Relaxed structures from a DFT study of interstitial H near the interface of amorphous HfO2 on amorphous InGaZnO4

They can include metastable forms and reference structures, such as a clean host or a free molecule. Learned potentials proposed many of the starting structures, and made any amorphous part.

A periodic cell (Ga40HHf80In40O320Zn40, charge -1), relaxed in HSE06:
521
Lattice="11 11 0 -11 11 0 0 0 26.3517" pbc="T T T"
O 7.912 12.073 0.047
O -4.925 8.409 0.108
O 6.05 8.417 0.105
O -3.066 12.098 0.051
In -9.271 9.303 0.24
In 1.714 9.328 0.239
O 4.345 5.738 0.43
O 4.358 16.75 0.385
O -5.796 11.091 0.481
O 5.189 11.086 0.47
Ga 0.851 4.311 0.716
O -7.546 8.289 0.66
O 3.425 8.286 0.654
Ga 0.814 15.332 0.673
O -0.667 16.577 0.818
In -1.417 2.102 0.928
O -0.605 5.598 0.889
In -1.363 13.069 0.944
Zn -5.782 13.033 1.016
Zn 5.235 13.021 1.041
O 0.209 7.963 1.104
O 0.202 18.943 1.12
O -3.326 9.814 1.503
O 7.666 9.786 1.502
Zn -4.029 7.455 1.595
Zn 6.962 7.487 1.584
O -3.8 5.403 1.682
O -3.823 16.416 1.665
In -6.137 9.565 1.819
In 4.831 9.566 1.81
O 0.713 10.292 1.837
In -1.304 9.506 1.865
O -10.236 10.263 1.853
In -9.11 12.008 1.918
In 1.889 12.01 1.942
O 0.698 13.781 1.912
O 1.817 16.371 1.896
In -1.292 20.533 1.869
O 0.757 2.805 1.978
O 1.843 5.335 1.976
Zn -3.731 11.617 2.054
Zn 7.289 11.585 2.079
Ga -2.002 5.495 2.245
In 3.619 6.608 2.201
O -7.363 13.13 2.216
O 3.647 13.103 2.241
Ga -2.006 16.508 2.191
In 3.657 17.608 2.179
O -2.205 7.453 2.28
O -2.231 18.444 2.287
Ga 0.639 6.735 2.431
O -4.408 13.424 2.39
O 6.643 13.393 2.377
Ga 0.669 17.758 2.47
O -1.749 3.637 2.633
O 9.305 11.802 2.632
O -1.779 14.667 2.633
O -1.768 11.884 2.707
O 5.339 7.741 2.771
O -5.625 7.765 2.797
O -7.781 10.418 2.831
O 3.174 10.398 2.82
Zn 2.919 14.787 2.773
Zn 2.957 3.772 2.891
Zn -4.804 15.23 2.908
Zn 6.249 15.194 2.972
O 1.963 7.801 3.093
O 2.011 18.803 3.113
O 4.495 15.9 3.253
O 5.851 10.808 3.376
O -5.136 10.853 3.402
O 4.498 4.89 3.459
O -0.532 5.909 3.622
Ga -9.354 9.588 3.582
Ga 1.585 9.583 3.57
O -0.55 16.928 3.599
Zn -6.77 11.912 3.721
In 0.114 3.832 3.783
Zn 4.226 11.866 3.764
In 0.071 14.817 3.761
O -0.689 9.281 3.92
Zn -2.864 13.457 3.853
Zn 8.16 13.451 3.892
O -0.683 20.256 3.921
O -9.766 11.557 4.108
O 1.19 11.565 4.098
O 1.955 14.979 4.45
O -3.277 6.006 4.483
In -1.869 7.598 4.517
O -3.362 16.971 4.521
In -1.892 18.572 4.5
O 2 3.992 4.58
In 10.197 11.339 4.588
In -0.828 11.363 4.615
In 5.772 7.199 4.744
In -5.19 7.232 4.789
Ga 6.84 10.367 4.831
O 3.654 6.831 4.937
O 7.293 8.631 4.933
Ga -4.165 10.388 4.859
O 3.708 17.744 4.944
O -3.684 8.672 4.988
O 6.811 14.386 4.982
O -4.241 14.258 5.057
O -0.761 2.615 5.184
O 8.177 11.683 5.183
O -0.812 13.636 5.207
O -2.838 11.665 5.272
In 3.787 15.663 5.343
O -8.941 9.36 5.441
O 1.982 9.36 5.431
O -7.266 12.65 5.419
In 3.63 4.839 5.536
O 3.805 12.322 5.539
Ga -3.685 4.885 5.898
Ga -3.767 15.814 5.889
Ga 2.983 8 6.14
In 1.979 11.527 6.109
In -8.989 11.566 6.106
Zn -5.578 13.126 6.075
Ga 2.983 18.911 6.111
Zn 5.165 13.573 6.195
O 5.618 5.628 6.298
O -5.197 5.81 6.358
O -5.039 11.042 6.359
O 6.079 10.982 6.376
O -1.076 7.476 6.472
O -0.078 10.719 6.514
O -1.106 18.482 6.464
O -0.048 21.712 6.486
O 4.739 8.46 6.689
O -6.307 8.426 6.781
Zn 0.375 8.771 6.782
Zn 0.381 19.762 6.761
Ga -0.357 3.024 6.936
Ga 7.657 11.962 7.036
Ga -0.373 14.042 6.953
Ga -3.27 11.954 7.114
O 0.099 4.733 7.431
O -2.629 4.877 7.424
O 1.824 7.407 7.42
Ga 4.845 10.157 7.423
O -2.716 15.897 7.404
O 1.803 18.387 7.399
Ga -6.165 10.106 7.491
H 3.343 14.94 7.49
O 0.022 15.752 7.49
O 0.994 1.886 7.607
O 3.305 4.487 7.555
Ga -1.201 6.062 7.59
O 0.973 12.885 7.623
Ga -1.281 17.085 7.596
O -1.807 2.148 7.739
Zn 5.529 6.972 7.728
O 3.084 10.594 7.718
O -7.894 10.699 7.74
O -4.548 13.22 7.717
O 6.46 13.27 7.671
O -1.823 13.159 7.774
Zn -5.573 6.91 7.866
Zn 1.762 5.583 8.087
O -2.554 10.6 8.136
O 8.416 10.612 8.082
O 2.909 15.233 8.314
Zn 1.604 16.707 8.323
In 10.352 11.371 8.411
In -0.6 11.396 8.458
O 7.169 7.271 8.697
O -3.904 7.291 8.78
O 0.564 20.52 8.821
In -3.174 3.407 8.918
O 0.564 9.523 8.858
In -3.218 14.446 8.915
O 5.692 10.326 9.035
O -5.288 10.4 9.062
Zn 2.11 13.392 9.093
Zn 2.008 2.212 9.176
Ga 4.195 4.514 9.247
In 7.517 9.192 9.247
O 4.492 6.417 9.257
O -0.781 6.66 9.34
In -3.469 9.192 9.289
Ga -8.66 9.955 9.287
Ga 2.356 9.95 9.29
Zn -5.521 12.385 9.438
O 4.46 17.261 9.438
O -0.77 17.684 9.357
Zn 5.61 12.251 9.477
O 4.103 13.48 9.609
O -7.09 13.67 9.555
Ga 4.295 15.37 9.784
O -7.348 8.872 9.996
O -4.923 15.459 10.001
O 2.385 5.372 10.114
Ga -0.133 8.314 10.076
O 3.607 8.863 10.065
Ga -0.145 19.366 10.092
O 6.212 15.451 10.155
O -8.843 11.43 10.319
O 2.144 11.429 10.302
O -3.84 12.947 10.284
O 7.243 12.901 10.278
O 2.081 16.684 10.307
O -0.881 0.884 10.39
O -0.94 11.948 10.42
In 6.307 6.578 10.545
O -1.974 3.944 10.616
In -4.665 6.62 10.63
Ga 3.133 7.102 10.553
O -1.743 9.024 10.628
O -2.02 14.965 10.569
O -1.779 20.043 10.608
Ga 3.118 18.188 10.67
Ga -1.391 5.677 10.792
Ga -1.401 16.68 10.79
O 1.484 13.77 10.92
O 1.345 2.734 10.96
O 1.356 7.878 11.078
O 6.478 8.728 11.102
O -4.517 8.817 11.133
Ga -6.095 9.865 11.099
O 1.366 19.125 11.117
Ga 4.904 9.766 11.151
O -5.959 11.692 11.316
In -2.717 11.639 11.357
O 5.12 11.567 11.39
In 8.376 11.638 11.392
Zn 0.633 11.646 11.524
In 3.42 12.725 11.513
Ga 1.688 4.392 11.636
Zn -10.359 11.6 11.583
In -7.631 12.835 11.579
Ga 1.674 15.434 11.635
O -2.851 17.413 11.628
O -2.813 6.437 11.656
Zn -4.3 14.322 11.684
Zn 6.844 14.338 11.733
O 3.696 15.077 11.717
O -0.007 5.219 11.915
O 4.529 6.702 11.865
O -6.428 6.819 11.979
O -0.1 16.11 11.962
O 3.465 3.9 12.175
In -1.246 14.224 12.449
In -1.131 3.26 12.491
In -2.455 19.447 12.541
In -2.411 8.463 12.577
O 0.331 9.993 12.572
O 0.186 20.985 12.621
O 4.192 9.349 12.827
O -6.785 9.456 12.779
Ga 4.443 5.212 12.897
O -3.095 13.159 12.887
O 7.95 13.166 12.905
Ga 4.493 16.235 12.884
Ga 1.056 8.345 12.956
O -2.903 10.521 13.034
O 8.074 10.508 13.05
Ga 0.997 19.384 12.992
O -4.838 15.506 13.147
O -0.236 1.586 13.216
O -0.155 12.652 13.172
O 6.19 15.526 13.203
O -8.382 12.027 13.329
O -0.637 18.463 13.338
O -0.608 7.517 13.372
O 2.751 12.091 13.353
O 1.974 17.752 13.435
O 2.002 6.718 13.458
Zn 5.522 8.249 13.545
Zn -5.501 8.265 13.465
O 1.426 15.003 13.536
O 1.15 3.93 13.604
Zn -3.256 16.781 13.696
Zn -3.248 5.824 13.753
O -3.785 7.658 13.848
O 7.225 7.622 13.852
O -1.619 4.632 14.003
Zn -0.65 10.781 13.96
Zn 10.221 10.764 14
O -1.598 15.583 14.01
Hf 0.225 5.749 14.133
Hf 0.22 16.731 14.106
Zn -7.735 10.344 14.153
Zn 3.285 10.342 14.167
Hf 1.49 13.194 14.433
Hf 1.422 2.135 14.478
Hf -3.553 11.968 14.643
Hf 7.416 11.989 14.646
O 4.257 5.535 14.72
O 4.198 16.472 14.69
O 1.827 19.886 14.749
O 1.844 8.875 14.752
O -5.33 13.266 15.1
O 5.671 13.277 15.097
Hf 2.964 18.154 15.246
Hf 2.982 7.162 15.272
O -6.294 8.188 15.31
O 4.716 8.218 15.369
O -1.976 10.924 15.376
O 8.94 10.907 15.44
Hf -5.34 15.246 15.41
Hf 5.656 15.252 15.413
O -10.333 11.339 15.537
O 0.717 11.36 15.501
O -3.656 16.188 15.64
O -3.672 5.223 15.704
O -4.885 10.832 15.726
O 6.083 10.846 15.733
O -2.526 13.373 15.706
O 8.445 13.382 15.722
O 1.645 5.687 15.827
O 1.638 16.679 15.812
O 0.101 2.81 15.949
O -0.798 6.031 15.919
O -8.119 13.627 15.852
O 2.914 13.648 15.855
O 0.149 13.849 15.885
O -0.797 17.031 15.893
O -7.629 10.74 16.058
O 3.357 10.752 16.073
Hf -1.814 4.292 16.203
Hf -1.818 15.294 16.185
Hf -6.469 12.27 16.539
Hf 4.528 12.277 16.542
Hf -0.996 1.179 16.595
Hf -0.941 12.203 16.559
Hf -9.696 9.749 16.724
Hf 1.316 9.759 16.714
Hf -5.171 9.034 16.762
Hf 5.846 9.058 16.805
O -3.49 8.06 16.933
O 7.514 8.052 16.946
O 2.4 7.871 17.142
O -0.191 8.275 17.134
O 2.395 18.868 17.124
O -0.199 19.273 17.131
O -5.603 15.304 17.348
O 5.377 15.296 17.348
Hf 0.601 6.428 17.448
Hf 0.592 17.422 17.431
Hf 1.765 3.363 17.485
Hf 1.775 14.371 17.471
O -0.12 15.347 17.643
O -0.117 4.352 17.66
O -0.503 10.627 17.785
O 10.484 10.614 17.822
O -5.906 7.415 17.91
O 5.099 7.431 17.94
O -2.698 15.647 17.948
O -2.689 4.62 17.968
O -5.142 12.483 18.047
Hf -1.957 8.765 18.13
O 5.854 12.485 18.052
Hf -1.959 19.766 18.143
Hf -4.25 6.113 18.153
Hf -4.26 17.126 18.182
O -1.672 1.975 18.316
O -1.661 12.99 18.275
O -7.522 13.29 18.262
O 3.473 13.297 18.271
O -8.736 10.276 18.351
O 2.258 10.269 18.357
O -5.89 9.93 18.506
O 5.098 9.943 18.533
O 2.098 16.166 18.54
O 2.103 5.159 18.553
O -3.032 10.414 18.55
O 7.95 10.403 18.563
O 1.032 12.974 18.606
O 1.037 1.995 18.662
Hf -7.452 8.513 19.015
Hf 3.539 8.517 19.024
O -2.867 7.194 19.197
Hf -5.778 14.223 19.164
Hf 5.221 14.225 19.164
O -2.878 18.206 19.219
Hf -1.165 3.762 19.307
O -0.411 6.15 19.321
Hf -1.177 14.776 19.288
O -0.415 17.157 19.308
Hf -1.319 11.413 19.621
O -5.157 5.3 19.7
O 1.663 7.782 19.69
Hf -4.679 11.256 19.742
Hf 9.68 11.4 19.658
Hf -8.434 11.851 19.689
Hf 2.555 11.852 19.682
O -5.169 16.304 19.714
O 1.669 18.788 19.686
Hf 6.313 11.264 19.76
O -1.011 9.016 19.945
O -1.015 20.008 19.965
O -4.156 13.525 20.18
O 6.837 13.512 20.187
Hf 1.375 5.779 20.373
O -6.434 12.28 20.37
O 4.554 12.282 20.376
Hf 1.372 16.782 20.362
O -2.364 4.761 20.529
O -2.374 15.776 20.513
O -7.99 9.934 20.611
O 2.995 9.937 20.617
O -10.459 11.177 20.613
O 0.533 11.186 20.597
O 0.419 4.045 20.726
O -6.737 7.604 20.654
O 4.251 7.605 20.666
O -1.279 13.194 20.717
O 0.412 15.047 20.704
O -1.273 2.185 20.753
O -6.827 14.832 20.799
O 4.172 14.838 20.795
Hf -1.746 6.662 20.91
O -2.885 11.174 20.909
O 8.108 11.175 20.925
Hf -1.747 17.673 20.914
Hf 0.793 9.139 21.034
Hf 0.801 20.134 21.037
O -5.001 9.922 21.43
O 5.991 9.926 21.443
O -8.717 13.004 21.389
O 2.267 13.015 21.376
Hf 4.659 5.728 21.604
Hf 4.665 16.73 21.594
O 0.152 7.033 21.74
Hf -3.467 14.571 21.749
O 0.156 18.034 21.735
Hf -3.477 3.561 21.754
Hf 0.392 2.241 21.879
O -3.069 7.824 21.86
Hf 0.374 13.245 21.868
O -3.071 18.828 21.874
O 2.537 5.934 21.984
O 2.54 16.938 21.969
O -4.495 5.224 22.28
Hf -6.806 9.231 22.253
Hf 4.183 9.233 22.257
Hf -6.866 13.337 22.329
Hf 4.122 13.337 22.323
O -4.502 16.222 22.288
Hf -3.09 9.774 22.375
Hf 7.903 9.778 22.393
O 2.076 8.693 22.594
O -0.916 9.556 22.552
O 2.085 19.694 22.594
O -0.918 20.557 22.568
O -2.06 5.613 22.843
O -6.94 11.231 22.844
O 4.041 11.235 22.844
O -2.07 16.606 22.829
O -4.823 13.444 22.892
O 6.159 13.443 22.894
O -5.908 7.393 23.079
O 5.082 7.396 23.085
O -2.269 2.876 23.227
O 4.14 4.286 23.215
O -2.233 13.856 23.193
O 4.141 15.291 23.21
O 0.607 0.816 23.45
Hf 1.524 6.971 23.446
O 0.599 11.818 23.438
Hf 1.532 17.97 23.44
O 0.406 3.389 23.531
O 0.424 14.398 23.513
Hf -3.749 6.729 23.561
Hf -3.767 17.735 23.564
O -2.48 11.111 24
O 8.518 11.117 24.005
O -3.751 8.777 24.098
O 7.235 8.783 24.104
Hf -1.321 4.416 24.336
O -7.75 13.105 24.293
O 3.25 13.114 24.294
Hf -1.313 15.418 24.311
Hf -0.594 10.402 24.362
Hf 10.402 10.411 24.373
O -7.019 9.276 24.495
O 3.968 9.279 24.494
Hf -3.631 12.98 24.544
O 0.091 6.017 24.582
O -4.867 11.331 24.593
O 6.125 11.326 24.582
Hf 7.339 12.986 24.564
O 0.089 17.024 24.568
O 2.944 6.355 24.689
O 2.955 17.359 24.674
O -5.097 5.859 24.88
O 0.619 8.626 24.88
Hf -6.865 11.243 24.876
Hf 4.129 11.248 24.877
O -5.128 16.867 24.89
O 0.627 19.629 24.887
Hf 1.198 2.053 25.001
Hf 1.197 13.051 24.991
Hf 3.972 4.371 25.18
O -2.495 6.365 25.231
Hf 3.97 15.362 25.173
O -2.511 17.407 25.214
Hf -6.409 7.426 25.31
Hf 4.569 7.437 25.32
O -2.816 3.641 25.528
O -2.846 14.677 25.453
Hf -3.714 10.028 25.782
Hf 7.278 10.031 25.787
O -5.492 14.106 25.78
O 5.514 14.095 25.78
Hf -0.846 18.275 25.847
O -0.182 0.781 25.92
O -0.298 3.315 25.932
Hf -0.842 7.269 25.852
O -1.695 9.238 25.87
O -0.184 11.765 25.904
O -0.32 14.3 25.895
O -1.689 20.25 25.878
O 2.228 3.691 25.99
O 2.216 14.698 25.979
O -8.607 11.367 26.122
O 2.386 11.375 26.117
Zn -4.216 15.792 26.239
Zn -4.212 4.785 26.256
